Relaxed surfaces of BiO6ZrYPb (P4bm)

Miller indices refer to the conventional cell with roughly a = 5.4 Å, c = 10.2 Å. A slab's termination, or an adsorbate's site, needn't be the most stable one. Unless it was free, the lattice is the bulk crystal's, which may come from another functional.

A (001) slab (2 Bi, 12 O, 2 Pb, 2 Y and 2 Zr atoms), relaxed in r2SCAN+rVV10 with the first 8 atoms held:
20
Lattice="5.3745 0 0 0 5.3745 0 0 0 22.8459" pbc="T T F"
Zr 2.687 0 10.306
Zr 0 2.687 10.306
O 3.947 1.26 11.249
O 1.26 1.427 11.249
O 4.114 3.947 11.249
O 1.427 4.114 11.249
Y 0 0 12.748
Y 2.687 2.687 12.748
Bi 0 0 7.641
Bi 2.687 2.687 7.641
O 1.667 1.021 8.591
O 4.354 1.667 8.591
O 1.021 3.708 8.591
O 3.708 4.354 8.591
O 1.358 1.329 13.967
O 4.045 1.358 13.967
O 1.329 4.017 13.967
O 4.017 4.045 13.967
Pb 2.687 0 15.222
Pb 0 2.687 15.222

A (110) slab (6 Bi, 36 O, 6 Pb, 6 Y and 6 Zr atoms), relaxed in r2SCAN+rVV10 with the first 28 atoms held:
60
Lattice="7.6007 0 0 0 10.3202 0 0 0 26.7011" pbc="T T F"
O 1.9 3.64 11.332
O 5.701 6.419 11.429
Bi 0 0.042 11.45
Bi 3.8 0.042 11.45
Y 0 5.14 11.45
Y 3.8 5.14 11.45
O 1.9 6.419 11.472
O 5.701 3.64 11.568
O 1.9 1.052 11.881
O 4.231 1.052 13.351
O 7.17 1.052 13.351
Zr 1.9 2.698 13.351
Zr 5.701 2.698 13.351
O 0.118 3.64 13.351
O 3.682 3.64 13.351
O 3.822 6.419 13.351
O 7.579 6.419 13.351
Pb 1.9 7.587 13.351
Pb 5.701 7.587 13.351
O 1.9 1.052 14.82
O 5.701 3.64 15.133
O 1.9 6.419 15.229
Bi 0 0.042 15.251
Bi 3.8 0.042 15.251
Y 0 5.14 15.251
Y 3.8 5.14 15.251
O 5.701 6.419 15.273
O 1.9 3.64 15.369
Bi 0.227 0.892 7.495
O 1.486 2.551 7.633
O 6.2 2.106 7.755
Y 0.047 4.308 7.96
O 5.738 4.726 8.641
O 0.532 5.975 9.146
Pb 5.649 6.93 9.15
O 0.781 0.578 9.468
O 3.627 3.641 9.534
O 3.617 6.421 9.455
Zr 5.419 2.775 9.595
Pb 1.891 7.587 9.609
O 3.685 1.156 9.715
Zr 2.026 2.453 9.777
O 7.588 3.236 9.783
O 5.825 1.038 10.978
O 5.825 1.038 15.723
Zr 2.026 2.453 16.924
O 7.588 3.236 16.918
O 3.685 1.156 16.986
Zr 5.419 2.775 17.106
Pb 1.891 7.587 17.092
O 0.781 0.578 17.233
O 3.627 3.641 17.167
O 3.617 6.421 17.246
O 0.532 5.975 17.555
Pb 5.649 6.93 17.551
O 5.738 4.726 18.061
Y 0.047 4.308 18.741
O 6.2 2.106 18.946
O 1.486 2.551 19.068
Bi 0.227 0.892 19.206

A (112) slab (8 Bi, 48 O, 8 Pb, 8 Y and 8 Zr atoms), relaxed in r2SCAN+rVV10 with the first 34 atoms held:
80
Lattice="7.6007 0 0 0 12.8171 0 0 0 27.4499" pbc="T T F"
Pb 1.9 2.729 11.526
Pb 5.701 2.729 11.526
Bi 0 6.089 11.641
Bi 3.8 6.089 11.641
Y 0 12.448 11.604
Y 3.8 12.448 11.604
Zr 1.9 9.355 11.686
Zr 5.701 9.355 11.686
O 1.9 7.159 11.893
O 0.118 10.114 12.245
O 3.682 10.114 12.245
O 5.701 0.674 12.345
O 1.9 0.648 12.38
O 5.701 6.647 12.587
O 5.701 9.057 13.68
O 0.431 5.776 13.77
O 3.369 5.776 13.77
O 1.9 8.917 13.87
O 3.822 12.351 13.893
O 7.579 12.351 13.893
Pb 1.9 0.475 14.586
Pb 5.701 0.475 14.586
Bi 0 3.836 14.701
Bi 3.8 3.836 14.701
Zr 1.9 7.101 14.746
Zr 5.701 7.101 14.746
Y 0 10.194 14.664
Y 3.8 10.194 14.664
O 5.701 4.905 14.953
O 3.918 7.86 15.305
O 7.483 7.86 15.305
O 1.9 11.237 15.405
O 5.701 11.212 15.44
O 1.9 4.394 15.647
O 0.008 3.477 6.956
O 3.793 3.477 6.956
Pb 1.9 4.603 7.409
Pb 5.701 4.494 7.575
O 1.9 0.566 7.892
O 0.298 10.32 7.939
O 3.502 10.32 7.939
Y 0.146 1.882 8.558
Y 3.655 1.882 8.558
Bi 0.054 8.331 8.563
Bi 3.747 8.331 8.563
Zr 1.9 11.525 8.561
O 5.701 9.233 8.81
Zr 5.701 11.336 8.788
O 5.701 2.829 9.002
O 4.19 12.559 9.006
O 7.211 12.559 9.006
O 1.9 3.206 9.127
O 1.9 8.781 9.593
O 1.9 11.362 10.54
O 4.249 8.019 10.685
O 7.152 8.019 10.685
O 0.048 1.835 10.759
O 3.752 1.835 10.759
O 5.701 11.161 10.789
O 1.9 6.824 16.692
O 4.239 3.566 16.774
O 7.163 3.566 16.774
O 5.701 6.7 16.807
O 0.036 10.022 16.936
O 3.765 10.022 16.936
O 5.701 1.056 17.351
Zr 1.9 4.975 17.75
Zr 5.701 4.98 17.729
Y 3.805 7.984 17.762
Y 7.596 7.984 17.762
Pb 1.9 10.879 17.83
Pb 5.701 10.895 17.808
Bi 4.052 2.036 18.285
Bi 7.349 2.036 18.285
O 1.9 3.095 18.385
O 0.042 5.596 18.407
O 3.758 5.596 18.407
O 5.701 8.704 18.588
O 1.9 8.755 18.623
O 5.701 3.239 19.089

A (113) slab (10 Bi, 60 O, 10 Pb, 10 Y and 10 Zr atoms), relaxed in r2SCAN+rVV10 with the first 36 atoms held:
100
Lattice="7.6007 0 0 3.8004 15.3783 0 0 0 28.22" pbc="T T F"
O 1.9 7.312 11.765
Y 3.8 13.192 11.956
Y 7.601 13.192 11.956
O 3.918 10.777 12.119
O 7.483 10.777 12.119
Pb 1.9 0.866 12.495
Pb 5.701 0.866 12.495
O 4.231 6.223 12.751
O 7.17 6.223 12.751
O 5.701 14.035 12.919
O 9.501 14.067 12.89
Bi 3.8 4.136 13.277
Bi 7.601 4.136 13.277
O 9.501 9.456 13.315
O 5.701 9.281 13.474
O 1.9 5.134 13.737
Zr 1.9 7.327 13.971
Zr 5.701 7.327 13.971
O 3.779 12.642 14.179
O 7.623 12.642 14.179
O 5.701 4.495 14.315
Y 3.8 10.375 14.506
Y 7.601 10.375 14.506
O 3.682 7.96 14.67
O 7.719 7.96 14.67
Pb 5.701 13.426 15.046
Pb 9.501 13.426 15.046
O 3.369 3.405 15.301
O 8.032 3.405 15.301
O 5.701 11.25 15.44
O 9.501 11.217 15.469
Bi 3.8 1.319 15.827
Bi 7.601 1.319 15.827
O 5.701 6.639 15.866
O 1.9 6.464 16.024
O 5.701 2.316 16.287
O 4.179 11.941 7.851
O 7.222 11.941 7.851
Bi 3.823 9.947 8.109
Bi 7.578 9.947 8.109
O 3.806 2.6 8.405
O 7.595 2.6 8.405
O 9.501 14.912 8.356
O 5.701 14.899 8.53
O 9.501 10.792 8.625
Zr 5.701 12.965 8.917
Zr 9.501 13.013 8.988
Pb 1.9 3.485 9.192
Pb 5.701 3.476 9.202
O 5.701 9.987 9.249
Y 3.819 0.505 9.353
Y 7.582 0.505 9.353
O 3.68 13.612 9.747
O 7.721 13.612 9.747
O 3.345 9.035 10.18
O 8.056 9.035 10.18
O 5.701 1.636 10.357
O 1.9 1.684 10.371
Bi 3.797 7.011 10.703
Bi 7.604 7.011 10.703
O 5.701 12.231 10.83
O 9.501 12.101 10.988
O 5.701 7.924 11.215
Zr 9.501 10.144 11.412
Zr 5.701 10.17 11.398
O 3.786 0.14 11.623
O 7.615 0.14 11.623
Zr 1.9 4.571 16.472
Zr 5.701 4.593 16.482
O 3.825 9.838 16.754
O 7.576 9.838 16.754
O 1.9 1.561 16.932
O 3.901 5.123 17.242
O 7.5 5.123 17.242
Y 3.8 7.62 17.16
Y 7.601 7.62 17.16
Pb 9.501 10.624 17.632
Pb 5.701 10.622 17.653
O 4.254 0.575 17.821
O 7.147 0.575 17.821
O 5.701 8.402 18.118
O 9.501 8.459 18.084
O 1.9 3.763 18.373
O 5.701 3.636 18.485
Bi 3.727 14.145 18.757
Bi 7.674 14.145 18.757
Zr 5.701 1.805 19.003
Zr 1.9 1.863 19.019
O 3.766 6.915 19.321
O 7.635 6.915 19.321
O 5.701 15.032 19.322
Y 3.803 4.762 19.64
Y 7.598 4.762 19.64
O 3.759 2.19 19.824
O 7.642 2.19 19.824
O 9.501 14.794 19.759
Pb 5.701 7.596 20.341
Pb 1.9 7.561 20.392
O 1.9 5.259 20.64
O 5.701 5.316 20.602
